Relaxed structures from a DFT study of PCl3 adsorbed on α-cristobalite SiO2(101) with 4.9 single silanols per nm²

They can include metastable forms and reference structures, such as a clean host or a free molecule. Learned potentials proposed many of the starting structures, and made any amorphous part.

A slab (Cl3H16O64PSi32), relaxed in r2SCAN+rVV10 with the first 40 atoms held:
116
Lattice="12.8567 0 0 -2.0524 12.6918 0 0 0 29" pbc="T T F"
H 7.08 2.814 5
H 3.353 5.987 5
H -0.375 9.16 5
H 8.755 12.333 5
H 1.73 0.184 5.474
H 10.859 3.357 5.474
H 7.132 6.53 5.474
H 3.405 9.703 5.474
O 5.86 1.102 6.332
O 2.133 4.275 6.332
O 11.262 7.448 6.332
O 7.535 10.621 6.332
Si 6.589 2.542 6.355
Si 2.862 5.715 6.355
Si -0.866 8.888 6.355
Si 8.264 12.061 6.355
Si 2.254 0.294 6.843
O 9.267 0.518 6.773
Si 11.383 3.467 6.843
O 5.539 3.691 6.773
Si 7.656 6.64 6.843
O 1.812 6.864 6.773
Si 3.929 9.813 6.843
O 10.941 10.037 6.773
O 0 2.816 6.898
O 9.129 5.989 6.898
O 5.402 9.162 6.898
O 1.675 12.335 6.898
Si 5.232 0.017 7.345
O 2.383 1.84 7.29
Si 1.505 3.19 7.345
O 11.512 5.013 7.29
Si 10.634 6.363 7.345
O 7.785 8.186 7.29
Si 6.907 9.536 7.345
O 4.058 11.358 7.29
O 7.806 2.577 7.414
O 4.078 5.75 7.414
O 0.351 8.923 7.414
O 9.48 12.096 7.414
Si 9.105 1.72 7.848
O 10.409 2.673 7.864
Si 5.378 4.891 7.853
O 6.679 5.848 7.863
Si 1.651 8.064 7.853
O 2.952 9.021 7.863
Si 10.78 11.237 7.853
O -0.776 12.195 7.864
O 5.248 0.663 8.82
O 1.527 3.841 8.821
O 10.663 7.009 8.82
O 6.905 10.172 8.831
O 8.906 1.148 9.345
O 5.197 4.3 9.346
O 1.462 7.486 9.349
O 10.595 10.654 9.349
O 9.179 5.372 10.237
Si 4.578 0.431 10.264
O 0.089 2.191 10.253
Si 0.864 3.613 10.269
Si 9.978 6.78 10.256
O 5.459 8.55 10.302
Si 6.251 9.96 10.291
O 1.74 11.707 10.254
O 3.563 1.644 10.593
O -0.157 4.818 10.604
O 8.973 8.003 10.572
O 5.257 11.185 10.637
Si 9.404 1.383 10.867
Si 5.671 4.529 10.879
Si 1.941 7.703 10.883
Si 11.075 10.87 10.882
O 10.875 0.765 11.091
O 7.142 3.919 11.142
O 3.404 7.077 11.133
O -0.311 10.264 11.135
O 9.533 2.949 11.227
O 5.79 6.099 11.219
O 2.068 9.272 11.24
O -1.663 12.441 11.236
O 5.744 0.465 11.384
Si 12.419 1.127 11.358
O 2.023 3.636 11.397
Si 8.686 4.316 11.371
O 11.133 6.797 11.39
Si 4.947 7.464 11.401
O 7.433 9.983 11.401
Si 1.236 10.646 11.379
Si 3.341 2.764 11.745
Si -0.396 5.945 11.746
Si 8.747 9.103 11.74
O 8.365 0.613 11.841
O 4.618 3.752 11.833
O 0.875 6.939 11.834
O 10.021 10.099 11.841
Si 5.023 12.325 11.768
O -0.239 1.759 12.85
O 8.923 4.985 12.838
O 1.46 11.308 12.85
O 5.135 8.06 12.896
O 8.414 8.36 13.148
H 0.661 1.716 13.203
O 2.982 2.044 13.161
H 9.829 4.934 13.175
O -0.76 5.24 13.169
H 6.041 8.136 13.221
H 2.348 11.221 13.222
O 4.669 11.692 13.217
H 8.782 7.481 13.293
H 3.417 1.21 13.365
H -0.281 4.445 13.42
H 5.369 11.287 13.742
P 8.636 12.386 14.25
Cl 9.871 1.45 14.93
Cl 7.326 11.017 15.13
Cl 10.24 12.169 15.512

A slab (Cl3H16O64PSi32), relaxed in r2SCAN+rVV10 with the first 40 atoms held:
116
Lattice="12.8567 0 0 -2.0524 12.6918 0 0 0 29" pbc="T T F"
H 7.08 2.814 5
H 3.353 5.987 5
H -0.375 9.16 5
H 8.755 12.333 5
H 1.73 0.184 5.474
H 10.859 3.357 5.474
H 7.132 6.53 5.474
H 3.405 9.703 5.474
O 5.86 1.102 6.332
O 2.133 4.275 6.332
O 11.262 7.448 6.332
O 7.535 10.621 6.332
Si 6.589 2.542 6.355
Si 2.862 5.715 6.355
Si -0.866 8.888 6.355
Si 8.264 12.061 6.355
Si 2.254 0.294 6.843
O 9.267 0.518 6.773
Si 11.383 3.467 6.843
O 5.539 3.691 6.773
Si 7.656 6.64 6.843
O 1.812 6.864 6.773
Si 3.929 9.813 6.843
O 10.941 10.037 6.773
O 0 2.816 6.898
O 9.129 5.989 6.898
O 5.402 9.162 6.898
O 1.675 12.335 6.898
Si 5.232 0.017 7.345
O 2.383 1.84 7.29
Si 1.505 3.19 7.345
O 11.512 5.013 7.29
Si 10.634 6.363 7.345
O 7.785 8.186 7.29
Si 6.907 9.536 7.345
O 4.058 11.358 7.29
O 7.806 2.577 7.414
O 4.078 5.75 7.414
O 0.351 8.923 7.414
O 9.48 12.096 7.414
Si 9.104 1.719 7.848
O 10.407 2.675 7.864
Si 5.378 4.891 7.853
O 6.678 5.85 7.862
Si 1.651 8.065 7.855
O 2.952 9.021 7.862
Si 10.78 11.238 7.853
O -0.776 12.195 7.862
O 5.252 0.649 8.828
O 1.531 3.831 8.824
O 10.652 7.001 8.826
O 6.919 10.168 8.829
O 8.917 1.136 9.345
O 5.209 4.308 9.353
O 1.473 7.497 9.361
O 10.604 10.665 9.356
O 0.027 2.199 10.229
O 9.124 5.391 10.238
O 1.685 11.717 10.244
Si 4.549 0.428 10.257
Si 0.83 3.607 10.252
Si 9.947 6.786 10.254
O 5.399 8.567 10.262
Si 6.22 9.962 10.264
O 3.529 1.639 10.573
O -0.199 4.809 10.57
O 8.936 8.002 10.576
O 5.219 11.188 10.583
Si 8.962 1.7 10.863
Si 5.234 4.854 10.882
Si 1.51 8.023 10.896
Si 10.644 11.206 10.886
O 8.123 3.07 10.962
O 4.396 6.227 10.956
O 0.678 9.401 11.007
O 9.809 12.582 10.984
Si 11.969 1.455 11.347
O 10.466 2.039 11.34
O 5.688 0.43 11.406
O 1.966 3.603 11.403
Si 8.235 4.627 11.368
O 6.725 5.195 11.4
O 11.089 6.772 11.4
Si 4.514 7.781 11.382
O 3.003 8.351 11.413
O 7.369 9.959 11.404
Si 0.79 10.966 11.378
O -0.718 11.543 11.391
Si 3.287 2.732 11.745
Si -0.447 5.901 11.742
Si 8.691 9.095 11.747
O 8.297 0.588 11.836
O 4.56 3.727 11.83
O 0.828 6.891 11.834
O 9.971 10.081 11.835
Si 4.972 12.28 11.754
O 12.556 1.789 12.829
O 8.872 4.913 12.835
O 1.407 11.294 12.845
O 5.143 8.034 12.852
H 0.634 1.624 13.017
H 9.822 4.796 12.969
H 6.094 7.938 12.992
H 2.341 11.118 13.016
O 2.934 1.99 13.147
O -0.813 5.154 13.139
O 8.34 8.362 13.155
O 4.631 11.567 13.17
H 3.404 1.183 13.381
H -0.341 4.349 13.379
H 8.844 7.588 13.424
H 5.271 10.975 13.574
Cl 8.295 12.063 14.29
P 9.857 1.36 14.589
Cl 8.073 1.152 15.592
Cl 11.117 1.827 16.145

A slab (Cl3H16O64PSi32), relaxed in r2SCAN+rVV10 with the first 40 atoms held:
116
Lattice="12.8567 0 0 -2.0524 12.6918 0 0 0 29" pbc="T T F"
H 7.08 2.814 5
H 3.353 5.987 5
H -0.375 9.16 5
H 8.755 12.333 5
H 1.73 0.184 5.474
H 10.859 3.357 5.474
H 7.132 6.53 5.474
H 3.405 9.703 5.474
O 5.86 1.102 6.332
O 2.133 4.275 6.332
O 11.262 7.448 6.332
O 7.535 10.621 6.332
Si 6.589 2.542 6.355
Si 2.862 5.715 6.355
Si -0.866 8.888 6.355
Si 8.264 12.061 6.355
Si 2.254 0.294 6.843
O 9.267 0.518 6.773
Si 11.383 3.467 6.843
O 5.539 3.691 6.773
Si 7.656 6.64 6.843
O 1.812 6.864 6.773
Si 3.929 9.813 6.843
O 10.941 10.037 6.773
O 0 2.816 6.898
O 9.129 5.989 6.898
O 5.402 9.162 6.898
O 1.675 12.335 6.898
Si 5.232 0.017 7.345
O 2.383 1.84 7.29
Si 1.505 3.19 7.345
O 11.512 5.013 7.29
Si 10.634 6.363 7.345
O 7.785 8.186 7.29
Si 6.907 9.536 7.345
O 4.058 11.358 7.29
O 7.806 2.577 7.414
O 4.078 5.75 7.414
O 0.351 8.923 7.414
O 9.48 12.096 7.414
Si 1.65 8.066 7.848
Si 9.105 1.718 7.853
O 10.407 2.675 7.864
Si 5.378 4.891 7.853
O 6.679 5.849 7.864
O 2.954 9.02 7.864
Si 10.78 11.236 7.853
O -0.776 12.194 7.863
O 5.258 0.662 8.821
O 1.502 3.826 8.831
O 10.65 7.009 8.82
O 6.931 10.188 8.82
O 8.915 1.14 9.35
O 1.453 7.493 9.345
O 10.598 10.646 9.346
O 5.193 4.311 9.35
O 5.494 8.533 10.246
O 1.725 11.719 10.241
Si 4.577 0.434 10.259
O 0.062 2.2 10.303
Si 0.85 3.612 10.292
O 9.2 5.355 10.253
Si 9.982 6.774 10.264
Si 6.267 9.957 10.266
O 3.573 1.656 10.58
O -0.149 4.834 10.638
O 8.963 7.983 10.595
O 5.243 11.158 10.602
Si 9.395 1.353 10.884
Si 5.675 4.525 10.883
Si 1.951 7.728 10.866
Si 11.073 10.871 10.88
O 10.859 0.728 11.128
O 7.145 3.918 11.134
O 3.423 7.111 11.093
O -0.312 10.262 11.141
O 9.521 2.921 11.245
O 5.794 6.096 11.24
O 2.079 9.294 11.226
O -1.664 12.441 11.223
O 5.734 0.45 11.39
Si 12.401 1.116 11.401
O 2.032 3.64 11.4
Si 8.692 4.297 11.38
O 11.147 6.809 11.384
Si 4.968 7.474 11.355
O 7.425 9.979 11.395
Si 1.23 10.66 11.372
Si 3.345 2.761 11.744
Si 8.743 9.106 11.745
Si 5.007 12.285 11.746
O 8.332 0.585 11.834
O 4.621 3.756 11.842
Si -0.378 5.978 11.768
O 0.913 6.954 11.838
O 10.02 10.092 11.833
O 8.916 4.963 12.849
O 5.171 8.117 12.843
O 1.466 11.324 12.842
O -0.272 1.712 12.896
H 0.632 1.794 13.224
O 3.01 2.027 13.156
H 9.803 4.875 13.223
O -0.73 5.348 13.219
H 6.072 8.073 13.195
O 8.38 8.388 13.161
H 2.373 11.278 13.176
O 4.643 11.574 13.166
H 3.384 1.153 13.311
H 8.815 7.553 13.366
H 5.098 10.758 13.396
H -0.026 4.961 13.752
P 3.244 6.097 14.269
Cl 2.381 7.867 14.849
Cl 1.926 4.742 15.16
Cl 4.807 5.96 15.592

A slab (Cl3H16O64PSi32), relaxed in r2SCAN+rVV10 with the first 40 atoms held:
116
Lattice="12.8567 0 0 -2.0524 12.6918 0 0 0 29" pbc="T T F"
H 7.08 2.814 5
H 3.353 5.987 5
H -0.375 9.16 5
H 8.755 12.333 5
H 1.73 0.184 5.474
H 10.859 3.357 5.474
H 7.132 6.53 5.474
H 3.405 9.703 5.474
O 5.86 1.102 6.332
O 2.133 4.275 6.332
O 11.262 7.448 6.332
O 7.535 10.621 6.332
Si 6.589 2.542 6.355
Si 2.862 5.715 6.355
Si -0.866 8.888 6.355
Si 8.264 12.061 6.355
Si 2.254 0.294 6.843
O 9.267 0.518 6.773
Si 11.383 3.467 6.843
O 5.539 3.691 6.773
Si 7.656 6.64 6.843
O 1.812 6.864 6.773
Si 3.929 9.813 6.843
O 10.941 10.037 6.773
O 0 2.816 6.898
O 9.129 5.989 6.898
O 5.402 9.162 6.898
O 1.675 12.335 6.898
Si 5.232 0.017 7.345
O 2.383 1.84 7.29
Si 1.505 3.19 7.345
O 11.512 5.013 7.29
Si 10.634 6.363 7.345
O 7.785 8.186 7.29
Si 6.907 9.536 7.345
O 4.058 11.358 7.29
O 7.806 2.577 7.414
O 4.078 5.75 7.414
O 0.351 8.923 7.414
O 9.48 12.096 7.414
Si 1.652 8.065 7.843
Si 9.106 1.718 7.853
O 10.407 2.675 7.864
Si 5.378 4.892 7.851
O 6.679 5.849 7.863
O 2.952 9.022 7.863
Si 10.781 11.236 7.853
O -0.776 12.195 7.862
O 5.242 0.668 8.822
O 1.502 3.829 8.829
O 10.653 7.006 8.824
O 6.925 10.185 8.822
O 5.193 4.314 9.349
O 1.47 7.457 9.327
O 10.609 10.641 9.345
O 8.915 1.142 9.35
Si 4.565 0.468 10.268
O 0.047 2.227 10.312
Si 0.843 3.636 10.287
O 9.181 5.371 10.253
Si 9.975 6.782 10.266
O 5.458 8.559 10.257
Si 6.254 9.969 10.268
O 1.692 11.767 10.269
O 3.581 1.702 10.602
O -0.145 4.872 10.618
O 8.967 8.003 10.587
O 5.246 11.186 10.598
Si 1.958 7.735 10.842
Si 9.397 1.364 10.883
Si 5.678 4.549 10.877
Si 11.077 10.881 10.88
O 10.859 0.738 11.132
O 7.14 3.924 11.135
O 3.414 7.104 11.126
O 2.092 9.315 11.122
O 9.524 2.934 11.235
O 5.81 6.122 11.213
O -0.314 10.268 11.165
O -1.661 12.455 11.199
O 5.731 0.471 11.392
Si 12.402 1.125 11.399
O 2.019 3.673 11.399
Si 8.687 4.305 11.377
O 11.125 6.803 11.403
Si 4.962 7.483 11.367
O 7.414 9.983 11.396
Si 1.235 10.661 11.368
Si 8.74 9.121 11.741
Si 5.005 12.308 11.743
O 8.332 0.605 11.839
Si 3.342 2.818 11.754
O 4.619 3.805 11.847
Si -0.375 6.001 11.76
O 0.886 7.017 11.821
O 10.011 10.116 11.83
O -0.263 1.701 12.901
O 8.91 4.963 12.851
O 5.172 8.116 12.855
O 1.506 11.235 12.866
H 2.434 11.269 13.141
H 0.643 1.767 13.227
O 2.987 2.12 13.181
H 9.786 4.848 13.239
O -0.673 5.348 13.215
H 6.072 8.077 13.207
O 8.388 8.399 13.158
O 4.63 11.601 13.164
H 8.838 7.574 13.365
H 5.13 10.828 13.443
H 3.502 1.36 13.465
H 0.062 5.005 13.729
P 2.434 7.92 14.358
Cl 2.761 5.875 14.489
Cl 0.57 8.051 15.217
Cl 3.608 8.588 15.913
